Relaxed surfaces of Zr4N5 (I4/m)

Miller indices refer to the conventional cell with roughly a = 7.2 Å, c = 4.5 Å. A slab's termination, or an adsorbate's site, needn't be the most stable one. Unless it was free, the lattice is the bulk crystal's, which may come from another functional.

A (130) slab (25 N and 20 Zr atoms), relaxed in r2SCAN:
45
Lattice="4.4705 0 0 2.2353 11.4606 0 0 0 24.4709" pbc="T T F"
N 2.235 11.443 7.396
N 4.471 4.37 7.638
Zr 2.235 4.823 7.594
N 2.235 2.195 7.688
Zr 2.235 9.001 7.694
Zr 4.471 2.231 7.769
N 2.235 6.862 7.793
N 4.471 9.315 7.764
Zr 4.471 11.429 7.803
N 2.235 4.599 9.664
N 2.235 9.005 9.748
N 2.235 0.013 9.914
Zr 2.235 2.317 9.933
N 4.471 2.429 9.884
Zr 4.471 9.07 9.906
Zr 4.471 4.675 9.953
Zr 2.235 6.823 9.957
N 4.471 6.88 10.151
Zr 4.471 11.425 11.994
Zr 4.471 2.421 12.117
N 4.471 9.231 12.079
N 2.235 2.128 12.168
N 4.471 4.584 12.235
N 2.235 7.041 12.303
Zr 4.471 6.748 12.354
N 2.235 11.398 12.392
Zr 2.235 9.204 12.477
N 4.471 2.289 14.32
Zr 2.235 2.345 14.514
Zr 4.471 4.493 14.518
Zr 2.235 6.851 14.537
Zr 4.471 0.098 14.565
N 4.471 6.74 14.587
N 2.235 9.156 14.557
N 2.235 0.163 14.723
N 2.235 4.569 14.807
N 2.235 2.306 16.678
Zr 4.471 6.937 16.702
Zr 2.235 9.2 16.667
N 2.235 11.314 16.707
Zr 2.235 0.167 16.777
N 4.471 4.798 16.833
N 2.235 6.974 16.783
Zr 2.235 4.346 16.877
N 4.471 9.186 17.075

A (001) slab (25 N and 20 Zr atoms), relaxed in r2SCAN:
45
Lattice="7.2483 0 0 0 7.2483 0 0 0 23.9411" pbc="T T F"
N 3.624 3.624 7.296
N 2.381 0.798 7.578
Zr 4.41 1.468 7.583
N 6.451 2.381 7.578
Zr 1.468 2.839 7.583
Zr 5.78 4.41 7.583
N 0.798 4.867 7.578
Zr 2.839 5.78 7.583
N 4.867 6.451 7.578
N 4.422 1.352 9.68
N 1.352 2.826 9.68
N 5.896 4.422 9.68
N 2.826 5.896 9.68
N 0 0 9.793
Zr 2.095 0.729 9.765
Zr 6.519 2.095 9.765
Zr 0.729 5.154 9.765
Zr 5.154 6.519 9.765
N 2.321 0.783 11.971
Zr 4.374 1.531 11.971
N 6.466 2.321 11.971
Zr 1.531 2.875 11.971
N 3.624 3.624 11.971
Zr 5.717 4.374 11.971
N 0.783 4.928 11.971
Zr 2.875 5.717 11.971
N 4.928 6.466 11.971
N 0 0 14.148
Zr 2.095 0.729 14.176
Zr 6.519 2.095 14.176
Zr 0.729 5.154 14.176
Zr 5.154 6.519 14.176
N 4.422 1.352 14.261
N 1.352 2.826 14.261
N 5.896 4.422 14.261
N 2.826 5.896 14.261
N 2.381 0.798 16.363
Zr 4.41 1.468 16.358
N 6.451 2.381 16.363
Zr 1.468 2.839 16.358
Zr 5.78 4.41 16.358
N 0.798 4.867 16.363
Zr 2.839 5.78 16.358
N 4.867 6.451 16.363
N 3.624 3.624 16.646

A (100) slab (15 N and 12 Zr atoms), relaxed in r2SCAN:
27
Lattice="4.4705 0 0 0 7.2483 0 0 0 25.2945" pbc="T T F"
N 2.235 2.995 7.59
Zr 0 2.991 7.701
N 0 4.878 8.282
Zr 2.235 5.217 8.381
N 2.235 7.133 9.17
Zr 2.235 1.884 9.559
N 0 2.291 9.677
N 2.235 4.465 10.289
Zr 0 4.355 10.632
Zr 2.235 6.472 11.222
N 0 6.422 11.374
N 2.235 1.312 11.781
Zr 0 1.489 11.819
N 0 3.624 12.647
Zr 0 5.76 13.475
N 2.235 5.937 13.514
N 0 0.826 13.92
Zr 2.235 0.776 14.072
Zr 0 2.893 14.663
N 2.235 2.784 15.005
N 0 4.957 15.617
Zr 2.235 5.364 15.736
N 2.235 0.115 16.124
Zr 2.235 2.031 16.913
N 0 2.37 17.013
Zr 0 4.257 17.593
N 2.235 4.253 17.704

A (101) slab (15 N and 12 Zr atoms), relaxed in r2SCAN:
27
Lattice="5.5916 0 0 0.8936 5.5197 0 0 0 25.5777" pbc="T T F"
N 3.964 0.245 7.67
Zr 0.98 4.718 8.06
N 2.732 3.388 8.385
Zr 4.419 1.962 8.649
N 0.895 0.782 8.955
Zr 3.716 5.002 9.338
N 5.523 3.669 9.593
Zr 1.716 2.476 10.119
N 3.581 1.333 10.429
N 2.903 4.218 11.31
Zr 4.721 3.07 11.762
N 0.989 1.842 12.096
Zr 2.8 0.443 12.386
N 5.592 4.759 12.789
Zr 1.898 3.556 13.192
N 3.709 2.157 13.482
Zr 5.569 0.929 13.816
N 2.688 5.301 14.268
N 1.117 2.665 15.149
Zr 2.982 1.523 15.459
N 4.766 0.329 15.985
Zr 1.875 4.516 16.24
N 3.803 3.217 16.622
Zr 5.871 2.037 16.928
N 1.966 0.611 17.192
Zr 4.612 4.801 17.517
N 0.734 3.754 17.907

A (312) slab (35 N and 28 Zr atoms), relaxed in r2SCAN:
63
Lattice="5.5916 0 0 2.0173 13.1242 0 0 0 25.8862" pbc="T T F"
N 2.916 8.37 7.777
N 5.696 10.041 7.972
Zr 2.037 3.6 8.116
N 2.942 11.725 8.252
N 3.769 0.262 8.658
Zr 2.154 6.805 8.754
Zr 4.686 8.479 8.83
Zr 1.972 9.971 8.752
N 1.071 2.017 8.868
Zr 4.82 11.565 9.025
Zr 0.07 0.085 9.348
N 3.633 3.378 9.294
N 1.121 4.887 9.476
N 3.838 6.482 9.842
N 6.514 8.009 9.993
Zr 2.953 1.467 10.064
N 3.982 9.792 10.272
Zr 5.58 3.187 10.379
N 6.734 11.185 10.645
Zr 2.912 4.729 10.896
N 3.946 12.826 10.961
Zr 5.665 6.308 11.057
N 4.813 1.197 11.203
N 1.776 2.888 11.674
Zr 5.816 9.343 11.717
Zr 2.946 10.872 11.839
N 4.75 4.513 12.028
Zr 5.813 12.484 12.239
Zr 0.992 1.039 12.528
N 1.92 5.884 12.475
N 4.897 7.553 12.764
N 2.017 9.121 12.943
N 4.729 10.689 13.122
Zr 1.025 4.079 13.359
N 2.114 12.358 13.411
Zr 3.813 5.758 13.647
N 2.859 0.605 13.858
Zr 6.68 7.37 14.047
N 5.833 2.23 14.212
Zr 3.81 8.899 14.169
N 2.796 3.921 14.683
Zr 3.961 11.934 14.829
N 5.68 5.416 14.925
Zr 4.697 0.389 14.99
N 2.892 7.057 15.241
Zr 2.028 1.931 15.507
N 5.645 8.45 15.614
Zr 4.656 3.65 15.822
N 3.113 10.233 15.893
N 5.788 11.76 16.044
N 0.897 0.231 16.41
Zr 1.948 5.033 16.538
N 3.976 1.74 16.593
Zr 4.806 6.677 16.861
N 0.947 3.101 17.018
Zr 2.063 8.271 17.135
Zr 4.94 9.763 17.057
Zr 1.881 11.437 17.133
N 3.839 4.856 17.228
N 1.093 6.517 17.634
Zr 5.572 1.518 17.77
N 3.93 8.201 17.914
N 6.71 9.872 18.109
